Relaxed structures from a DFT study of these cases:
- the reaction aniline → NHPh* + H* (by N-H scission) on bare W(110)
- the reaction aniline → C6H6N* + H* (by C-H scission) on bare W(110)
- aniline adsorbed on bare W(110)

They can include metastable forms and reference structures, such as a clean host or a free molecule. Learned potentials proposed many of the starting structures, and made any amorphous part.

A slab (C6H7NW64), relaxed in r2SCAN+rVV10 with the first 32 atoms held:
78
Lattice="10.9511 0 0 -3.6504 10.3248 0 0 0 27.5" pbc="T T F"
W 0.913 1.291 6
W 3.65 1.291 6
W 6.388 1.291 6
W 9.126 1.291 6
W 0 3.872 6
W 2.738 3.872 6
W 5.476 3.872 6
W 8.213 3.872 6
W -0.913 6.453 6
W 1.825 6.453 6
W 4.563 6.453 6
W 7.301 6.453 6
W -1.825 9.034 6
W 0.913 9.034 6
W 3.65 9.034 6
W 6.388 9.034 6
W 0 0 8.235
W 2.738 0 8.235
W 5.476 0 8.235
W 8.213 0 8.235
W -0.913 2.581 8.235
W 1.825 2.581 8.235
W 4.563 2.581 8.235
W 7.301 2.581 8.235
W -1.825 5.162 8.235
W 0.913 5.162 8.235
W 3.65 5.162 8.235
W 6.388 5.162 8.235
W -2.738 7.744 8.235
W 0 7.744 8.235
W 2.738 7.744 8.235
W 5.476 7.744 8.235
W 0.92 1.301 10.465
W 3.649 1.29 10.473
W 6.401 1.282 10.479
W 9.142 1.296 10.471
W -0.006 3.875 10.485
W 2.737 3.871 10.483
W 5.475 3.872 10.466
W 8.209 3.878 10.467
W -0.915 6.456 10.472
W 1.812 6.45 10.477
W 4.543 6.452 10.469
W 7.293 6.462 10.478
W -1.834 9.044 10.484
W 0.921 9.026 10.481
W 3.656 9.018 10.483
W 6.386 9.049 10.468
W 2.743 0.001 12.639
W 5.444 0.029 12.622
W 1.82 2.576 12.631
W 4.554 2.583 12.648
W 7.281 2.61 12.626
W 10.028 2.595 12.624
W 3.643 5.149 12.611
W 6.38 5.144 12.629
W 0.906 5.165 12.643
W 9.111 5.172 12.641
W -0.012 7.747 12.639
W 8.185 0.046 12.749
W 10.942 0.011 12.739
W -2.709 7.707 12.654
W 5.5 7.729 12.693
W 2.728 7.764 12.736
C 6.965 8.445 14.6
C 4.521 8.642 14.778
C 9.589 0.351 14.875
C 5.675 7.794 14.871
H 7.837 7.825 14.894
N 3.224 8.024 14.943
C 7.133 9.877 14.887
C 4.602 10.092 14.917
H 9.662 1.369 15.25
H 5.632 6.855 15.409
H 3.282 7.133 15.426
H 2.556 8.625 15.416
H 7.495 0.272 15.508
H -2.965 10.208 15.466

A slab (C6H7NW64), relaxed in r2SCAN+rVV10 with the first 32 atoms held:
78
Lattice="10.9511 0 0 -3.6504 10.3248 0 0 0 27.5" pbc="T T F"
W 0.913 1.291 6
W 3.65 1.291 6
W 6.388 1.291 6
W 9.126 1.291 6
W 0 3.872 6
W 2.738 3.872 6
W 5.476 3.872 6
W 8.213 3.872 6
W -0.913 6.453 6
W 1.825 6.453 6
W 4.563 6.453 6
W 7.301 6.453 6
W -1.825 9.034 6
W 0.913 9.034 6
W 3.65 9.034 6
W 6.388 9.034 6
W 0 0 8.235
W 2.738 0 8.235
W 5.476 0 8.235
W 8.213 0 8.235
W -0.913 2.581 8.235
W 1.825 2.581 8.235
W 4.563 2.581 8.235
W 7.301 2.581 8.235
W -1.825 5.162 8.235
W 0.913 5.162 8.235
W 3.65 5.162 8.235
W 6.388 5.162 8.235
W -2.738 7.744 8.235
W 0 7.744 8.235
W 2.738 7.744 8.235
W 5.476 7.744 8.235
W 0.91 1.293 10.467
W 3.655 1.273 10.471
W 6.39 1.289 10.489
W 9.113 1.301 10.479
W 0.001 3.873 10.472
W 2.75 3.863 10.485
W 5.493 3.873 10.471
W 8.218 3.884 10.462
W -0.914 6.454 10.485
W 1.824 6.451 10.472
W 4.559 6.455 10.467
W 7.297 6.458 10.482
W -1.832 9.036 10.482
W 0.903 9.026 10.462
W 3.636 9.042 10.479
W 6.379 9.04 10.476
W 0.012 0.012 12.625
W 2.726 0.013 12.63
W -0.9 2.594 12.625
W 1.789 2.603 12.633
W -1.825 5.165 12.626
W 3.617 5.19 12.633
W 6.372 5.17 12.63
W -0.003 7.743 12.626
W 2.73 7.728 12.624
W 5.469 7.728 12.625
W 7.31 2.596 12.724
W 0.905 5.168 12.654
W 8.204 7.75 12.652
W 1.814 10.313 12.723
W 4.605 10.295 12.713
W 4.528 2.606 12.756
C 7.011 0.855 14.814
C 4.561 1.058 14.773
C 6.001 3.096 14.774
C 5.726 0.207 14.913
C 7.193 2.282 14.914
C 4.663 2.514 14.903
N 8.165 0.039 14.957
H 3.618 0.63 15.115
H 6.089 4.129 15.116
H 8.961 0.507 15.373
H 4.339 9.459 15.377
H 8.039 2.668 15.473
H 3.919 3.038 15.491
H 1.995 9.606 15.473

A slab (C6H7NW64), relaxed in r2SCAN+rVV10 with the first 32 atoms held:
78
Lattice="10.9511 0 0 -3.6504 10.3248 0 0 0 27.5" pbc="T T F"
W 0.913 1.291 6
W 3.65 1.291 6
W 6.388 1.291 6
W 9.126 1.291 6
W 0 3.872 6
W 2.738 3.872 6
W 5.476 3.872 6
W 8.213 3.872 6
W -0.913 6.453 6
W 1.825 6.453 6
W 4.563 6.453 6
W 7.301 6.453 6
W -1.825 9.034 6
W 0.913 9.034 6
W 3.65 9.034 6
W 6.388 9.034 6
W 0 0 8.235
W 2.738 0 8.235
W 5.476 0 8.235
W 8.213 0 8.235
W -0.913 2.581 8.235
W 1.825 2.581 8.235
W 4.563 2.581 8.235
W 7.301 2.581 8.235
W -1.825 5.162 8.235
W 0.913 5.162 8.235
W 3.65 5.162 8.235
W 6.388 5.162 8.235
W -2.738 7.744 8.235
W 0 7.744 8.235
W 2.738 7.744 8.235
W 5.476 7.744 8.235
W 0.897 1.285 10.47
W 3.638 1.3 10.479
W 6.389 1.291 10.474
W 9.119 1.28 10.465
W 0.002 3.857 10.468
W 2.733 3.888 10.482
W 5.468 3.88 10.48
W 8.222 3.862 10.484
W -0.904 6.444 10.478
W 1.845 6.454 10.469
W 4.576 6.456 10.477
W 7.303 6.45 10.472
W -1.821 9.028 10.467
W 0.913 9.034 10.467
W 3.651 9.035 10.484
W 6.395 9.031 10.485
W 8.219 0.004 12.631
W 4.595 2.552 12.622
W 7.295 2.581 12.639
W 6.4 5.159 12.639
W -2.722 7.734 12.641
W 5.483 7.74 12.644
W 0.008 7.762 12.629
W 2.744 7.757 12.611
W -3.64 10.311 12.624
W -0.893 10.297 12.627
W 1.834 10.323 12.649
W 1.853 2.537 12.747
W -0.904 2.569 12.739
W 3.66 5.142 12.735
W 0.889 5.177 12.693
W 9.098 5.198 12.654
C -0.577 4.464 14.6
C 1.867 4.267 14.778
C 0.448 2.232 14.87
C 1.786 2.816 14.914
C -0.745 3.032 14.886
N 3.164 4.883 14.942
H -1.448 5.085 14.895
C 0.713 5.115 14.87
H 0.375 1.215 15.245
H 3.831 4.282 15.416
H 3.108 5.774 15.424
H 0.757 6.055 15.408
H 2.543 2.311 15.507
H 9.355 2.702 15.469

A slab (C6H7NW64), relaxed in r2SCAN+rVV10 with the first 32 atoms held:
78
Lattice="10.9511 0 0 -3.6504 10.3248 0 0 0 27.5" pbc="T T F"
W 0.913 1.291 6
W 3.65 1.291 6
W 6.388 1.291 6
W 9.126 1.291 6
W 0 3.872 6
W 2.738 3.872 6
W 5.476 3.872 6
W 8.213 3.872 6
W -0.913 6.453 6
W 1.825 6.453 6
W 4.563 6.453 6
W 7.301 6.453 6
W -1.825 9.034 6
W 0.913 9.034 6
W 3.65 9.034 6
W 6.388 9.034 6
W 0 0 8.235
W 2.738 0 8.235
W 5.476 0 8.235
W 8.213 0 8.235
W -0.913 2.581 8.235
W 1.825 2.581 8.235
W 4.563 2.581 8.235
W 7.301 2.581 8.235
W -1.825 5.162 8.235
W 0.913 5.162 8.235
W 3.65 5.162 8.235
W 6.388 5.162 8.235
W -2.738 7.744 8.235
W 0 7.744 8.235
W 2.738 7.744 8.235
W 5.476 7.744 8.235
W 0.905 1.293 10.467
W 3.65 1.274 10.47
W 6.374 1.288 10.469
W 9.114 1.295 10.478
W 0 3.872 10.467
W 2.75 3.863 10.479
W 5.492 3.872 10.483
W 8.207 3.891 10.469
W 4.573 6.449 10.481
W -0.912 6.454 10.483
W 1.825 6.454 10.473
W 7.299 6.467 10.476
W -1.831 9.039 10.485
W 0.905 9.024 10.465
W 3.638 9.039 10.484
W 6.384 9.036 10.472
W 2.721 0.005 12.624
W 10.937 0.012 12.641
W -0.898 2.594 12.629
W 1.792 2.591 12.627
W -1.815 5.174 12.611
W 0.909 5.17 12.648
W 3.613 5.183 12.622
W 2.739 7.738 12.639
W 8.208 7.749 12.644
W 0.003 7.75 12.631
W 5.469 7.754 12.639
W 5.462 0.004 12.738
W 4.51 2.593 12.747
W 7.324 2.564 12.694
W 6.366 5.165 12.735
W 4.607 10.311 12.654
C 7.14 0.945 14.601
C 6.137 3.182 14.781
C 5.845 0.308 14.886
H 8.015 0.332 14.899
C 4.693 1.166 14.869
C 7.321 2.378 14.872
C 4.797 2.622 14.915
N 6.285 4.611 14.941
H 3.758 0.757 15.244
H 8.194 2.735 15.407
H 7.143 4.856 15.425
H 5.495 5.042 15.412
H 4.067 3.167 15.505
H 2.168 9.721 15.469

A slab (C6H7NW64), relaxed in r2SCAN+rVV10 with the first 32 atoms held:
78
Lattice="10.9511 0 0 -3.6504 10.3248 0 0 0 27.5" pbc="T T F"
W 0.913 1.291 6
W 3.65 1.291 6
W 6.388 1.291 6
W 9.126 1.291 6
W 0 3.872 6
W 2.738 3.872 6
W 5.476 3.872 6
W 8.213 3.872 6
W -0.913 6.453 6
W 1.825 6.453 6
W 4.563 6.453 6
W 7.301 6.453 6
W -1.825 9.034 6
W 0.913 9.034 6
W 3.65 9.034 6
W 6.388 9.034 6
W 0 0 8.235
W 2.738 0 8.235
W 5.476 0 8.235
W 8.213 0 8.235
W -0.913 2.581 8.235
W 1.825 2.581 8.235
W 4.563 2.581 8.235
W 7.301 2.581 8.235
W -1.825 5.162 8.235
W 0.913 5.162 8.235
W 3.65 5.162 8.235
W 6.388 5.162 8.235
W -2.738 7.744 8.235
W 0 7.744 8.235
W 2.738 7.744 8.235
W 5.476 7.744 8.235
W 0.89 1.305 10.488
W 3.629 1.289 10.468
W 6.373 1.277 10.452
W 9.107 1.305 10.487
W 0 3.875 10.484
W 2.741 3.872 10.481
W 5.485 3.852 10.491
W 8.215 3.881 10.505
W 1.84 6.445 10.482
W 4.582 6.433 10.492
W -0.89 6.463 10.465
W 7.317 6.465 10.45
W -1.823 9.045 10.478
W 0.912 9.028 10.481
W 3.655 9.022 10.463
W 6.383 9.039 10.464
W 2.729 0.006 12.644
W 10.928 0.012 12.643
W 4.527 2.547 12.643
W 1.819 2.591 12.643
W -1.782 5.221 12.618
W 0.937 5.168 12.639
W 0.007 7.742 12.644
W 2.762 7.724 12.649
W -2.732 7.797 12.598
W 5.496 7.765 12.635
W 1.809 10.265 12.594
W 4.541 10.291 12.625
W 7.249 2.483 12.731
W 3.666 5.176 12.676
W -0.902 2.565 12.763
W 6.423 5.244 12.757
C 5.782 2.869 14.63
C 7.921 4.722 14.61
C 8.192 3.281 14.787
C 5.485 4.319 14.768
H 8.732 5.394 14.944
H 4.987 2.189 14.971
C 7.121 2.386 14.975
N 9.55 2.841 14.97
C 6.585 5.214 14.952
H 4.523 4.598 15.202
H 7.261 1.411 15.423
H -0.803 3.531 15.412
H 9.605 1.956 15.464
H 6.466 6.159 15.461

A slab (C6H7NW64), relaxed in r2SCAN+rVV10 with the first 32 atoms held:
78
Lattice="10.9511 0 0 -3.6504 10.3248 0 0 0 27.5" pbc="T T F"
W 0.913 1.291 6
W 3.65 1.291 6
W 6.388 1.291 6
W 9.126 1.291 6
W 0 3.872 6
W 2.738 3.872 6
W 5.476 3.872 6
W 8.213 3.872 6
W -0.913 6.453 6
W 1.825 6.453 6
W 4.563 6.453 6
W 7.301 6.453 6
W -1.825 9.034 6
W 0.913 9.034 6
W 3.65 9.034 6
W 6.388 9.034 6
W 0 0 8.235
W 2.738 0 8.235
W 5.476 0 8.235
W 8.213 0 8.235
W -0.913 2.581 8.235
W 1.825 2.581 8.235
W 4.563 2.581 8.235
W 7.301 2.581 8.235
W -1.825 5.162 8.235
W 0.913 5.162 8.235
W 3.65 5.162 8.235
W 6.388 5.162 8.235
W -2.738 7.744 8.235
W 0 7.744 8.235
W 2.738 7.744 8.235
W 5.476 7.744 8.235
W 0.914 1.292 10.47
W 3.651 1.289 10.484
W 6.392 1.284 10.484
W 9.129 1.287 10.469
W -0.013 3.883 10.484
W 2.737 3.871 10.474
W 5.471 3.862 10.461
W 8.201 3.871 10.476
W 4.572 6.444 10.484
W -0.917 6.465 10.479
W 1.828 6.451 10.47
W 7.309 6.451 10.484
W -1.82 9.044 10.462
W 0.918 9.028 10.484
W 3.652 9.031 10.474
W 6.396 9.026 10.479
W 0.004 0.011 12.623
W 2.748 0.005 12.618
W -0.9 2.557 12.628
W 1.83 2.573 12.646
W 4.563 2.58 12.627
W 7.309 2.564 12.624
W 0.938 5.156 12.632
W 3.639 5.159 12.633
W 0.012 7.736 12.629
W 2.751 7.741 12.643
W 4.578 10.315 12.644
W 6.383 5.142 12.725
W 8.212 7.737 12.723
W 5.449 7.77 12.654
W 1.834 10.319 12.651
W -1.796 5.117 12.774
C 6.628 6.981 14.627
C 7.671 4.752 14.884
C 8.993 5.354 14.94
C 6.473 5.538 14.884
C -1.887 6.82 14.922
H 5.738 7.572 14.925
C 7.894 7.613 15.001
H 7.598 3.724 15.23
H -0.957 7.258 15.283
H 5.61 5.194 15.441
H 7.109 9.453 15.354
H -1.186 4.828 15.488
N -3.066 8.855 15.632
H -2.19 9.362 15.564

A slab (C6H7NW64), relaxed in r2SCAN+rVV10 with the first 32 atoms held:
78
Lattice="10.9511 0 0 -3.6504 10.3248 0 0 0 27.5" pbc="T T F"
W 0.913 1.291 6
W 3.65 1.291 6
W 6.388 1.291 6
W 9.126 1.291 6
W 0 3.872 6
W 2.738 3.872 6
W 5.476 3.872 6
W 8.213 3.872 6
W -0.913 6.453 6
W 1.825 6.453 6
W 4.563 6.453 6
W 7.301 6.453 6
W -1.825 9.034 6
W 0.913 9.034 6
W 3.65 9.034 6
W 6.388 9.034 6
W 0 0 8.235
W 2.738 0 8.235
W 5.476 0 8.235
W 8.213 0 8.235
W -0.913 2.581 8.235
W 1.825 2.581 8.235
W 4.563 2.581 8.235
W 7.301 2.581 8.235
W -1.825 5.162 8.235
W 0.913 5.162 8.235
W 3.65 5.162 8.235
W 6.388 5.162 8.235
W -2.738 7.744 8.235
W 0 7.744 8.235
W 2.738 7.744 8.235
W 5.476 7.744 8.235
W 0.921 1.306 10.46
W 3.652 1.29 10.473
W 6.399 1.283 10.481
W 9.14 1.298 10.47
W -0.007 3.875 10.482
W 2.736 3.871 10.483
W 5.472 3.871 10.465
W 8.209 3.878 10.472
W 4.537 6.448 10.46
W -0.916 6.456 10.481
W 1.812 6.451 10.477
W 7.297 6.461 10.489
W -1.833 9.044 10.488
W 0.921 9.026 10.483
W 3.647 9.025 10.476
W 6.4 9.045 10.466
W 5.448 0.019 12.627
W 1.819 2.572 12.626
W 4.551 2.589 12.642
W 7.286 2.609 12.624
W 10.023 2.596 12.622
W 3.644 5.147 12.603
W 6.358 5.149 12.644
W 0.901 5.166 12.645
W 0 7.741 12.649
W 5.461 7.765 12.62
W -0.917 10.315 12.631
W -1.821 5.161 12.66
W 7.276 10.323 12.717
W 8.175 0.052 12.757
W -2.677 7.718 12.782
W 2.733 7.762 12.752
H 7.847 6.005 13.772
C 7.058 8.473 14.362
C 5.802 7.773 14.752
C 4.606 8.579 14.765
C 7.177 9.859 14.849
C 4.665 10.026 14.938
C 9.631 0.306 14.968
N 3.323 7.937 14.959
H 5.84 6.829 15.289
H -2.871 10.196 15.343
H 9.688 1.311 15.378
H 3.419 7.022 15.388
H 7.52 0.187 15.495
H 2.674 8.498 15.503

A slab (C6H7NW64), relaxed in r2SCAN+rVV10 with the first 32 atoms held:
78
Lattice="10.9511 0 0 -3.6504 10.3248 0 0 0 27.5" pbc="T T F"
W 0.913 1.291 6
W 3.65 1.291 6
W 6.388 1.291 6
W 9.126 1.291 6
W 0 3.872 6
W 2.738 3.872 6
W 5.476 3.872 6
W 8.213 3.872 6
W -0.913 6.453 6
W 1.825 6.453 6
W 4.563 6.453 6
W 7.301 6.453 6
W -1.825 9.034 6
W 0.913 9.034 6
W 3.65 9.034 6
W 6.388 9.034 6
W 0 0 8.235
W 2.738 0 8.235
W 5.476 0 8.235
W 8.213 0 8.235
W -0.913 2.581 8.235
W 1.825 2.581 8.235
W 4.563 2.581 8.235
W 7.301 2.581 8.235
W -1.825 5.162 8.235
W 0.913 5.162 8.235
W 3.65 5.162 8.235
W 6.388 5.162 8.235
W -2.738 7.744 8.235
W 0 7.744 8.235
W 2.738 7.744 8.235
W 5.476 7.744 8.235
W 0.911 1.293 10.466
W 3.658 1.274 10.471
W 6.398 1.285 10.495
W 9.114 1.303 10.478
W 0.001 3.877 10.472
W 2.753 3.86 10.486
W 5.494 3.872 10.472
W 8.22 3.887 10.457
W 1.825 6.448 10.476
W -0.916 6.454 10.481
W 4.563 6.451 10.468
W 7.294 6.46 10.478
W -1.833 9.039 10.477
W 0.902 9.026 10.454
W 3.634 9.038 10.475
W 6.371 9.044 10.487
W 0.016 0.015 12.627
W 2.727 0.017 12.63
W -0.898 2.603 12.617
W 1.804 2.592 12.631
W -1.825 5.175 12.624
W 3.641 5.167 12.64
W 6.372 5.167 12.626
W 2.712 7.732 12.624
W 5.484 7.722 12.631
W -0.027 7.758 12.615
W 8.205 7.754 12.648
W 7.307 2.597 12.716
W 0.896 5.164 12.67
W 1.819 10.299 12.706
W 4.54 2.601 12.763
W 4.607 10.292 12.791
H 2.362 6.045 13.75
C 7.095 0.795 14.838
C 4.617 0.996 14.81
C 6.029 3.044 14.84
C 5.791 0.163 14.896
C 7.228 2.241 14.914
C 4.705 2.447 14.927
N 4.552 10.299 14.876
H 3.679 0.555 15.149
H 6.104 4.077 15.178
H 9.007 0.435 15.289
H 8.103 2.649 15.408
H 2.086 9.528 15.396
H 3.934 2.972 15.478
